Relaxed structures: Na2NiH4

One point defect at a time was put into Na2NiH4: Na vacancy; Li interstitial. The perfect cell has 35 atoms. Its lattice was held, and the atoms relaxed.

Na2NiH4 (I4/mmm), relaxed in r2SCAN:
{"group": "I4/mmm", "cell": {"a": 3.454, "c": 11.259}, "sites": [["H", "4c", 0, 0.5, 0], ["H", "4e", 0, 0, 0.1421], ["Na", "4e", 0, 0, 0.3608], ["Ni", "2a", 0, 0, 0]]}

A neutral Na vacancy in Na2NiH4 (I4/mmm), 35-atom cell, relaxed in r2SCAN:
{"group": "I4", "cell": {"a": 7.723, "c": 11.259}, "sites": [["H", "2a", 0, 0, 0.0562], ["H", "2a", 0, 0, 0.3339], ["H", "4b", 0, 0.5, 0.203], ["H", "8c", 0.0985, 0.2005, 0.1995], ["H", "8c", 0.0996, 0.7011, 0.8417], ["H", "8c", 0.1005, 0.2002, 0.6978], ["H", "8c", 0.1012, 0.6917, 0.5612], ["Na", "2a", 0, 0, 0.828], ["Na", "8c", 0.0993, 0.7055, 0.3429], ["Na", "8c", 0.1072, 0.6972, 0.0609], ["Ni", "2a", 0, 0, 0.1968], ["Ni", "8c", 0.0997, 0.6988, 0.7007]]}

A neutral Na vacancy in Na2NiH4 (I4/mmm), 35-atom cell, relaxed in PBEsol:
{"group": "I4", "cell": {"a": 7.682, "c": 11.404}, "sites": [["H", "2a", 0, 0, 0.0585], ["H", "2a", 0, 0, 0.3327], ["H", "4b", 0, 0.5, 0.2027], ["H", "8c", 0.0987, 0.2007, 0.1996], ["H", "8c", 0.0992, 0.7012, 0.8399], ["H", "8c", 0.0997, 0.1985, 0.6969], ["H", "8c", 0.1008, 0.6933, 0.5632], ["Na", "2a", 0, 0, 0.8301], ["Na", "8c", 0.0995, 0.7049, 0.3429], ["Na", "8c", 0.1072, 0.697, 0.0607], ["Ni", "2a", 0, 0, 0.197], ["Ni", "8c", 0.0997, 0.6991, 0.7009]]}

A neutral Na vacancy in Na2NiH4 (I4/mmm), 35-atom cell, relaxed in r2SCAN+rVV10:
{"group": "I4", "cell": {"a": 7.692, "c": 11.196}, "sites": [["H", "2a", 0, 0, 0.0553], ["H", "2a", 0, 0, 0.3349], ["H", "4b", 0, 0.5, 0.2029], ["H", "8c", 0.0985, 0.2007, 0.1995], ["H", "8c", 0.0994, 0.7011, 0.8424], ["H", "8c", 0.1004, 0.2, 0.6977], ["H", "8c", 0.1011, 0.692, 0.5602], ["Na", "2a", 0, 0, 0.8297], ["Na", "8c", 0.0991, 0.7057, 0.3439], ["Na", "8c", 0.1071, 0.6972, 0.06], ["Ni", "2a", 0, 0, 0.1968], ["Ni", "8c", 0.0996, 0.699, 0.7006]]}

A neutral Li interstitial in Na2NiH4 (I4/mmm), 35-atom cell, relaxed in r2SCAN:
36
Lattice="6.9072 3.4536 0 -3.4536 6.9072 0 1.7268 5.1804 5.6293" pbc="T T T"
H -0.078 1.794 0.019
H 3.362 1.751 0.014
Ni 3.4 3.48 0.037
H 3.446 5.224 0.037
Ni 3.386 6.956 0.024
H 5.081 3.497 0.137
Ni 6.771 3.522 0.149
H -1.86 6.919 0.057
H 3.302 8.691 0.174
H -0.058 3.599 1.53
Na 5.173 5.484 1.47
Na 1.615 8.409 1.484
H 3.236 3.48 1.613
Na 1.646 5.182 1.575
H -0.089 6.861 1.569
H 3.381 6.904 1.637
Na -1.808 8.72 1.584
Na 5.135 8.686 1.674
H 3.297 10.483 1.785
Na 1.251 10.401 3.09
H 1.716 8.521 3.936
H 5.191 8.659 4.05
H 1.642 12.28 3.971
Na -0.038 6.933 4.07
Na 3.364 6.909 4.086
Na 6.836 6.971 4.079
Na 3.662 10.399 4.119
H 5.173 12.272 4.057
H 1.649 5.132 4.155
Li -0.568 10.498 4.673
H 1.598 10.408 5.446
Ni 1.66 8.722 5.531
H 3.404 8.688 5.587
H -0.082 8.791 5.559
Ni 1.611 12.093 5.566
H 3.386 12.063 5.577

A neutral Li interstitial in Na2NiH4 (I4/mmm), 35-atom cell, relaxed in PBEsol:
36
Lattice="6.8712 3.4356 0 -3.4356 6.8712 0 1.7178 5.1534 5.7021" pbc="T T T"
H -0.072 1.789 0.011
Ni 3.381 3.461 0.011
H 3.422 5.196 0.029
Ni 3.368 6.916 0.03
H 5.058 3.48 0.11
H -1.847 6.895 0.075
Ni 6.739 3.505 0.153
H 3.285 8.641 0.183
H -0.047 3.573 1.519
Na 5.151 5.442 1.486
Na 1.608 8.379 1.498
H 3.221 3.458 1.576
Na 1.641 5.154 1.595
H -0.09 6.839 1.562
H 3.359 6.857 1.636
Na -1.796 8.677 1.608
Na 5.104 8.64 1.72
H 3.261 10.428 1.778
Na 1.159 10.347 3.142
H 1.71 8.489 4.015
Na -0.036 6.903 4.116
Na 3.345 6.867 4.126
Na 6.821 6.931 4.125
H 5.158 8.609 4.108
H 1.643 12.204 4.053
H 5.169 12.222 4.144
H 1.668 5.098 4.248
Na 3.623 10.355 4.158
Li -0.523 10.439 4.798
H 1.577 10.355 5.538
H -0.079 8.736 5.642
Ni 1.651 8.678 5.604
Ni 1.603 12.03 5.642
H 5.061 6.894 5.696
H 3.384 8.643 5.651
H 3.364 12 5.651

A neutral Li interstitial in Na2NiH4 (I4/mmm), 35-atom cell, relaxed in r2SCAN+rVV10:
36
Lattice="6.88 3.44 0 -3.44 6.88 0 1.72 5.16 5.598" pbc="T T T"
H 3.348 1.744 0.017
H -0.078 1.787 0.02
Ni 3.386 3.465 0.042
H 3.433 5.203 0.041
Ni 3.372 6.929 0.023
H 5.061 3.484 0.143
Ni 6.745 3.509 0.148
H -1.851 6.891 0.053
H 3.289 8.656 0.17
H -0.058 3.585 1.531
Na 5.152 5.466 1.471
Na 1.608 8.374 1.484
H 3.215 3.466 1.618
Na 1.638 5.163 1.577
H -0.091 6.833 1.57
H 3.367 6.88 1.636
Na -1.802 8.683 1.586
Na 5.112 8.652 1.665
H 3.29 10.439 1.782
Na 1.26 10.36 3.066
H 1.712 8.482 3.906
H 1.638 12.237 3.939
Na -0.04 6.905 4.041
Na 6.808 6.945 4.048
H 5.17 8.623 4.023
H 5.153 12.223 4.025
H 1.64 5.116 4.121
Na 3.352 6.883 4.056
Na 3.649 10.356 4.092
Li -0.569 10.456 4.624
H 1.594 10.366 5.414
Ni 1.654 8.687 5.501
H -0.08 8.756 5.525
Ni 1.605 12.045 5.534
H 3.369 12.015 5.546
H 3.389 8.653 5.559
